Relaxed structures: Zn0.0625Cd0.9375Se/Zn0.375Cd0.5Mg0.125Se on Zn0.125Cd0.875Se(001)

Each layer is strained to the substrate's lattice, and an alloy is one quasirandom cell.

Bulk Zn0.375Cd0.5Mg0.125Se, strained in its (001) plane (8 Cd, 2 Mg, 16 Se and 6 Zn atoms), relaxed in r2SCAN+rVV10:
32
Lattice="8.5659 0 0 0 8.5659 0 0 0 11.4218" pbc="T T T"
Zn 0.031 0.018 0.783
Cd 4.238 0.01 0.793
Cd 0.045 4.265 0.777
Cd 4.232 4.262 0.787
Se 6.54 0.065 2.123
Se 6.423 4.231 2.252
Se 2.014 8.563 2.27
Se 2.136 4.281 2.408
Zn 2.089 2.094 3.635
Zn 2.092 6.467 3.64
Cd 6.469 6.472 3.637
Mg 6.453 2.109 3.652
Se 4.204 2.02 4.918
Se 0.065 2.14 5.047
Se 4.168 6.541 4.972
Se 0.114 6.423 5.105
Zn 4.238 0.015 6.34
Zn 0.046 0.017 6.356
Zn 0.043 4.262 6.366
Cd 4.237 4.266 6.352
Se 6.424 8.564 7.574
Se 2.145 0.061 7.684
Se 6.541 4.277 7.702
Se 2.02 4.238 7.812
Mg 2.113 2.11 9.225
Cd 6.48 2.09 9.212
Cd 2.104 6.477 9.214
Cd 6.48 6.467 9.201
Se 4.241 2.136 10.634
Se 4.291 6.42 10.689
Se 0.067 2.018 10.765
Se 0.009 6.544 10.824

A superlattice of the two layers (34 Cd, 3 Mg, 48 Se and 11 Zn atoms), relaxed in r2SCAN:
96
Lattice="8.5659 0 0 0 8.5659 0 0 0 35.5209" pbc="T T T"
Cd 4.246 4.269 0.727
Zn 0.044 0.013 0.803
Cd 4.256 0.01 0.79
Cd 0.038 4.27 0.769
Se 6.54 0 2.169
Se 6.411 4.279 2.248
Se 2.039 0.007 2.253
Se 2.157 4.275 2.333
Cd 2.134 2.118 3.843
Cd 6.444 2.116 3.781
Cd 2.134 6.446 3.827
Cd 6.443 6.445 3.776
Se 4.303 6.428 5.344
Se 4.307 2.133 5.351
Se 8.553 2.141 5.375
Se 8.555 6.419 5.367
Cd 4.294 4.283 6.916
Cd 8.565 4.282 6.922
Cd 4.294 8.561 6.908
Cd 8.565 8.561 6.913
Se 2.147 8.563 8.45
Se 2.14 4.28 8.476
Se 6.436 4.28 8.486
Se 6.428 8.563 8.46
Cd 2.12 2.124 10.023
Cd 6.454 2.124 10.026
Cd 2.121 6.436 10.022
Cd 6.454 6.436 10.025
Se 4.288 2.152 11.537
Se 4.288 6.409 11.534
Se 0.003 2.03 11.621
Se 0.003 6.53 11.618
Cd 8.562 4.281 13.045
Zn 8.564 8.561 13.033
Cd 4.294 4.283 13.101
Cd 4.295 8.562 13.061
Se 2.024 8.558 14.445
Se 6.552 8.561 14.475
Se 2.122 4.289 14.606
Se 6.452 4.284 14.634
Cd 2.095 2.086 16.062
Cd 6.482 2.087 16.111
Cd 2.091 6.478 16.087
Cd 6.483 6.477 16.121
Se 4.265 2.122 17.565
Se 4.271 6.439 17.583
Se 0.03 2.028 17.713
Se 0.021 6.549 17.735
Zn 0.031 0.017 19.141
Cd 4.233 0.003 19.141
Cd 0.042 4.282 19.13
Cd 4.224 4.275 19.108
Se 6.538 0.056 20.475
Se 2.01 0.001 20.622
Se 6.409 4.234 20.595
Se 2.139 4.289 20.752
Zn 2.088 2.102 21.988
Mg 6.454 2.108 21.989
Zn 2.087 6.47 21.998
Cd 6.464 6.466 21.996
Se 4.208 2.024 23.267
Se 4.161 6.545 23.332
Se 0.057 2.144 23.398
Se 0.109 6.425 23.466
Zn 0.036 0.022 24.718
Zn 4.229 0.022 24.696
Zn 0.036 4.262 24.734
Cd 4.229 4.266 24.711
Se 6.414 0.005 25.94
Se 2.139 0.062 26.047
Se 6.533 4.282 26.067
Se 2.015 4.231 26.179
Mg 2.108 2.103 27.591
Cd 6.468 2.097 27.581
Cd 2.102 6.475 27.579
Cd 6.47 6.472 27.569
Se 4.229 2.152 29.005
Se 0.064 2.014 29.125
Se 4.284 6.409 29.065
Se 0.004 6.551 29.188
Zn 0.031 0.022 30.58
Cd 4.236 0.015 30.568
Cd 0.035 4.265 30.552
Cd 4.22 4.261 30.612
Se 6.529 0.07 31.908
Se 2.026 0.002 32.059
Se 6.436 4.221 32.054
Se 2.098 4.282 32.212
Zn 2.085 2.089 33.442
Zn 2.085 6.477 33.437
Cd 6.471 6.477 33.421
Mg 6.463 2.097 33.454
Se 4.21 2.114 34.707
Se 4.168 6.446 34.748
Se 0.062 2.017 34.868
Se 0.108 6.549 34.91
